Relaxed point defects in Zr3SiO8 (I-42m)

Each is one defect in a periodic cell, named by the atoms that it adds and removes. Nearby atoms may have rearranged, and its site needn't be the most stable one. Unless it was free, the lattice is the bulk crystal's, which may come from another functional.

Si in place of one O atom (O63Si9Zr24, charge +5, atomic moments summing to 0.5 μB), loosely relaxed in r2SCAN:
96
Lattice="-9.9327 0 0 0 -9.9327 0 -4.9663 -4.9663 10.4552" pbc="T T T"
Si -7.428 -7.428 0.066
O -1.302 -3.267 0.85
O -3.266 -1.301 0.85
O -1.355 -8.299 0.856
O -3.406 -6.359 0.874
O -6.361 -3.407 0.874
O -8.298 -1.354 0.856
O -6.498 -8.471 0.985
O -8.469 -6.498 0.986
O -4.034 -8.855 1.589
O -0.965 -5.681 1.634
O -8.857 -4.034 1.589
O -3.939 -3.938 1.612
O -5.68 -0.965 1.634
O -5.86 -5.861 1.727
O -10.764 -10.764 2.004
O -9.061 -9.061 2.152
Zr -7.203 -10.026 2.525
Zr -10.025 -7.204 2.525
Zr -2.78 -10.006 2.577
Zr -7.469 -5.066 2.65
Zr -2.632 -5.061 2.622
Zr -10.007 -2.78 2.578
Zr -5.062 -2.632 2.623
Zr -5.067 -7.47 2.651
Si -9.975 -9.975 3.338
O -3.514 -11.583 3.531
O -8.693 -11.222 3.494
O -11.222 -8.693 3.494
O -3.395 -6.683 3.539
O -11.584 -3.514 3.531
O -6.685 -3.394 3.539
O -6.599 -8.435 3.608
O -8.436 -6.597 3.608
O -6.068 -10.944 4.291
O -3.98 -9.058 4.278
O -10.945 -6.067 4.29
O -5.99 -5.989 4.341
O -4.058 -4.055 4.308
O -9.059 -3.978 4.279
O -11.014 -11.014 4.432
Si -5.017 -9.992 5.216
Si -9.993 -5.016 5.216
Zr -2.624 -2.622 5.217
Zr -7.503 -12.422 5.263
Zr -12.424 -7.502 5.263
Zr -7.402 -7.401 5.313
Si -5.017 -5.016 5.268
Si -10.371 -10.37 5.824
O -4.041 -11.029 6.075
O -5.98 -8.965 6.095
O -8.966 -5.978 6.096
O -3.982 -6.007 6.1
O -11.033 -4.04 6.074
O -6.011 -3.981 6.099
O -8.93 -11.004 6.183
O -11.007 -8.929 6.183
O -8.438 -8.436 6.795
O -6.537 -11.479 6.894
O -11.326 -11.325 6.868
O -3.472 -8.433 6.875
O -11.481 -6.537 6.894
O -6.486 -6.484 6.919
O -8.436 -3.47 6.876
O -3.424 -3.422 6.948
Zr -4.949 -12.324 7.837
Zr -7.377 -9.858 7.826
Zr -9.859 -7.375 7.827
Zr -4.892 -7.35 7.847
Zr -12.326 -4.948 7.836
Zr -7.352 -4.889 7.846
Zr -9.796 -12.401 7.969
Zr -12.403 -9.794 7.967
O -10.849 -13.89 8.815
O -5.838 -13.882 8.777
O -13.888 -10.849 8.816
O -8.937 -10.793 8.79
O -10.794 -8.938 8.788
O -5.847 -8.901 8.754
O -13.881 -5.838 8.778
O -8.899 -5.848 8.755
O -8.374 -13.318 9.537
O -6.399 -11.314 9.528
O -13.318 -8.373 9.537
O -8.338 -8.337 9.542
O -11.312 -6.401 9.528
O -11.393 -11.395 9.647
O -6.323 -6.325 9.561
O -13.408 -13.406 9.698
Zr -14.831 -14.831 10.436
Si -7.376 -12.315 10.433
Zr -4.939 -9.843 10.381
Si -12.315 -7.376 10.432
Si -7.338 -7.337 10.406
Zr -9.843 -4.938 10.382
Zr -9.877 -9.876 10.45

Si in place of one O atom (O63Si9Zr24, charge -1, atomic moments summing to 0.6 μB), loosely relaxed in r2SCAN:
96
Lattice="-9.9327 0 0 0 -9.9327 0 -4.9663 -4.9663 10.4552" pbc="T T T"
Zr -9.909 -9.908 0.011
Zr -4.963 -9.929 0.008
Zr -9.93 -4.962 0.008
Si -2.467 -2.467 0.004
O -6.416 -8.424 0.824
O -8.423 -6.414 0.824
O -1.475 -8.444 0.859
O -3.46 -6.444 0.873
O -6.446 -3.46 0.873
O -1.467 -3.449 0.881
O -8.444 -1.474 0.86
O -3.449 -1.466 0.881
O -8.931 -8.93 1.607
O -5.894 -5.895 1.604
O -4.006 -8.986 1.666
O -0.947 -5.87 1.653
O -8.987 -4.005 1.667
O -4.021 -4.019 1.664
O -5.87 -0.947 1.654
O -0.905 -0.905 1.721
Zr -7.422 -9.887 2.603
Zr -2.496 -9.946 2.63
Zr -9.889 -7.422 2.604
Zr -4.922 -7.408 2.553
Zr -2.48 -4.986 2.589
Zr -7.409 -4.922 2.552
Zr -9.946 -2.495 2.632
Zr -4.988 -2.48 2.592
O -8.393 -11.513 3.516
O -3.48 -11.495 3.525
O -11.514 -8.393 3.515
O -6.402 -8.331 3.469
O -3.409 -6.506 3.544
O -8.333 -6.402 3.47
O -11.495 -3.481 3.525
O -6.508 -3.409 3.544
O -5.957 -10.93 4.345
O -10.93 -5.958 4.344
O -5.903 -5.903 4.273
O -3.971 -3.968 4.334
O -11.125 -11.125 4.363
O -3.939 -8.965 4.366
O -8.967 -3.937 4.367
Si -9.053 -9.057 4.512
Si -4.966 -9.939 5.238
Zr -2.488 -7.469 5.22
Zr -7.366 -7.365 5.157
Si -9.94 -4.966 5.238
Si -4.957 -4.956 5.222
Zr -2.572 -2.571 5.186
Zr -7.47 -2.487 5.221
Si -10.373 -10.373 5.634
O -3.976 -10.954 6.115
O -5.928 -8.929 6.136
O -8.931 -5.928 6.137
O -3.949 -5.933 6.103
O -10.957 -3.977 6.114
O -5.935 -3.949 6.103
O -9.046 -11.237 6.23
O -11.236 -9.044 6.228
O -11.362 -11.361 6.818
O -6.527 -11.462 6.898
O -8.421 -8.42 6.906
O -3.488 -8.343 6.948
O -11.463 -6.526 6.897
O -6.488 -6.488 6.908
O -8.345 -3.488 6.948
O -3.401 -3.4 6.94
Zr -4.978 -12.405 7.832
Zr -7.421 -9.909 7.838
Zr -9.91 -7.419 7.838
Zr -12.407 -4.977 7.831
Zr -9.858 -12.448 7.886
Zr -12.45 -9.857 7.884
Zr -4.993 -7.428 7.859
Zr -7.428 -4.992 7.859
O -10.86 -13.995 8.755
O -5.898 -13.95 8.774
O -13.994 -10.859 8.755
O -8.968 -10.852 8.785
O -10.853 -8.968 8.784
O -5.914 -8.975 8.799
O -13.95 -5.897 8.774
O -8.975 -5.914 8.8
O -13.403 -13.401 9.544
O -11.421 -11.422 9.499
O -8.46 -13.383 9.571
O -6.448 -11.416 9.558
O -13.385 -8.459 9.571
O -8.427 -8.427 9.574
O -11.417 -6.448 9.559
O -6.438 -6.437 9.578
Si -12.404 -12.404 10.416
Si -7.431 -12.41 10.449
Zr -9.909 -9.908 10.432
Si -12.412 -7.431 10.449

Si in place of one O atom (O63Si9Zr24, charge -3, atomic moments summing to 0.7 μB), loosely relaxed in r2SCAN:
96
Lattice="-9.9327 0 0 0 -9.9327 0 -4.9663 -4.9663 10.4552" pbc="T T T"
Zr -0.04 -0.015 0.033
O -3.508 -6.504 0.828
O -6.532 -3.483 0.827
O -1.608 -8.606 0.878
O -6.5 -8.453 0.878
O -8.478 -6.474 0.882
O -1.594 -3.564 0.86
O -8.627 -1.58 0.88
O -3.584 -1.567 0.862
O -5.934 -5.908 1.56
O -4.094 -4.067 1.627
O -4.089 -9.041 1.699
O -0.984 -5.971 1.696
O -9.068 -4.062 1.7
O -5.994 -0.96 1.695
O -1.011 -0.987 1.716
O -9.032 -9.008 1.81
Zr -4.895 -7.361 2.525
Zr -7.39 -4.869 2.525
Zr -2.496 -4.93 2.565
Zr -4.953 -2.468 2.566
Zr -2.485 -9.878 2.655
Zr -7.402 -9.811 2.745
Zr -9.833 -7.376 2.748
Zr -9.902 -2.457 2.659
O -3.484 -11.462 3.525
O -11.435 -8.375 3.55
O -6.37 -8.256 3.528
O -3.341 -6.521 3.479
O -8.27 -6.354 3.528
O -11.476 -3.471 3.526
O -6.536 -3.324 3.481
O -8.39 -11.419 3.551
O -5.805 -5.794 4.186
O -3.949 -3.938 4.292
O -11.123 -11.113 4.358
O -5.95 -10.824 4.36
O -3.887 -8.919 4.357
O -10.836 -5.937 4.36
O -8.929 -3.874 4.356
Si -8.941 -8.927 5.06
Si -4.912 -9.875 5.233
Zr -7.208 -7.195 5.225
Si -9.888 -4.897 5.232
Zr -2.592 -2.579 5.214
Zr -7.421 -12.362 5.253
Zr -12.379 -7.407 5.252
Si -4.943 -4.928 5.325
Si -10.423 -10.408 5.678
O -3.635 -5.747 5.984
O -5.761 -3.618 5.983
O -9.131 -11.431 6.143
O -3.951 -10.888 6.122
O -11.45 -9.119 6.139
O -5.817 -8.81 6.126
O -8.826 -5.804 6.126
O -10.9 -3.936 6.12
O -5.98 -5.963 6.592
O -11.367 -11.352 6.865
O -6.574 -11.342 6.902
O -11.358 -6.558 6.9
O -3.536 -8.2 7.023
O -8.216 -3.523 7.021
O -3.375 -3.36 7.037
O -7.541 -7.523 7.389
Zr -7.603 -9.702 7.602
Zr -9.716 -7.584 7.597
Zr -5.105 -12.437 7.839
Zr -12.453 -5.093 7.837
Zr -9.833 -12.528 7.864
Zr -12.543 -9.822 7.865
Zr -5.199 -7.503 7.888
Zr -7.519 -5.188 7.887
O -8.976 -10.886 8.718
O -10.907 -8.951 8.716
O -10.954 -13.985 8.768
O -5.974 -14.046 8.75
O -14.009 -10.93 8.768
O -5.983 -9.114 8.802
O -14.065 -5.95 8.75
O -9.135 -5.964 8.805
O -11.477 -11.445 9.534
O -8.514 -8.491 9.522
O -8.547 -13.456 9.583
O -6.383 -11.61 9.631
O -13.483 -8.52 9.583
O -6.528 -6.506 9.597
O -11.633 -6.358 9.63
O -13.501 -13.469 9.663
Zr -9.976 -9.951 10.329
Si -7.485 -12.512 10.448
Si -12.463 -12.435 10.44
Si -12.537 -7.459 10.447
Zr -10.059 -5.015 10.448
Zr -5.043 -10.035 10.45
Si -7.544 -7.52 10.453

Si in place of one O atom (O63Si9Zr24, charge -5, atomic moments summing to 0.7 μB), loosely relaxed in r2SCAN:
96
Lattice="-9.9327 0 0 0 -9.9327 0 -4.9663 -4.9663 10.4552" pbc="T T T"
Zr -0.091 -5.089 0.001
Zr -5.114 -0.064 -0.001
Zr -0.077 -0.053 0.026
O -3.499 -6.513 0.833
O -1.612 -3.592 0.841
O -6.536 -3.476 0.832
O -3.612 -1.587 0.843
O -1.665 -8.66 0.854
O -6.516 -8.434 0.888
O -8.459 -6.489 0.894
O -8.679 -1.639 0.856
O -5.919 -5.895 1.555
O -4.089 -4.065 1.643
O -9.126 -9.102 1.702
O -4.103 -9.048 1.709
O -0.972 -5.989 1.677
O -9.073 -4.078 1.711
O -1.062 -1.04 1.71
O -6.008 -0.95 1.675
Zr -4.871 -7.344 2.527
Zr -7.369 -4.846 2.527
Zr -2.454 -4.935 2.56
Zr -4.958 -2.43 2.561
Zr -2.471 -9.856 2.663
Zr -9.879 -2.443 2.667
Zr -7.45 -9.714 2.761
Zr -9.733 -7.428 2.768
O -3.464 -11.454 3.517
O -8.39 -11.394 3.543
O -11.412 -8.373 3.541
O -3.322 -6.508 3.489
O -11.471 -3.448 3.517
O -6.526 -3.303 3.49
O -6.301 -8.229 3.572
O -8.245 -6.281 3.575
O -5.784 -5.769 4.187
O -5.904 -10.823 4.35
O -10.838 -5.888 4.347
O -3.938 -3.924 4.319
O -11.098 -11.088 4.402
O -3.839 -8.922 4.372
O -8.935 -3.824 4.372
Si -8.93 -8.916 5
Si -4.885 -9.867 5.228
Zr -12.317 -7.393 5.248
Zr -7.208 -7.196 5.204
Si -9.882 -4.869 5.226
Zr -2.575 -2.558 5.212
Zr -7.408 -12.301 5.251
Si -4.934 -4.918 5.336
Si -10.385 -10.37 5.728
O -3.634 -5.741 5.99
O -5.756 -3.616 5.989
O -3.928 -10.877 6.127
O -5.8 -8.818 6.126
O -8.837 -5.788 6.126
O -10.891 -3.911 6.124
O -9.111 -11.412 6.18
O -11.431 -9.099 6.176
O -5.997 -5.978 6.587
O -6.554 -11.357 6.906
O -11.349 -11.335 6.894
O -11.373 -6.535 6.902
O -3.533 -8.197 7.033
O -8.215 -3.522 7.03
O -3.366 -3.351 7.034
O -7.551 -7.532 7.366
Zr -9.722 -7.631 7.547
Zr -7.648 -9.706 7.555
Zr -5.109 -12.455 7.841
Zr -12.473 -5.095 7.84
Zr -9.83 -12.533 7.882
Zr -12.547 -9.818 7.884
Zr -5.217 -7.529 7.886
Zr -7.547 -5.206 7.888
O -5.992 -14.062 8.735
O -10.93 -8.944 8.749
O -4.15 -5.969 8.736
O -10.97 -13.99 8.771
O -14.015 -10.945 8.772
O -8.97 -10.91 8.751
O -5.999 -9.132 8.798
O -9.154 -5.983 8.801
O -11.483 -11.449 9.53
O -8.524 -8.504 9.504
O -13.507 -13.473 9.639
O -8.576 -13.459 9.584
O -6.383 -11.646 9.631
O -13.484 -8.551 9.585
O -6.552 -6.533 9.586
O -11.669 -6.358 9.629
Zr -9.972 -9.947 10.327
Si -7.499 -12.53 10.443
Si -12.471 -12.443 10.425
Si -12.552 -7.475 10.443
Si -7.564 -7.541 10.447
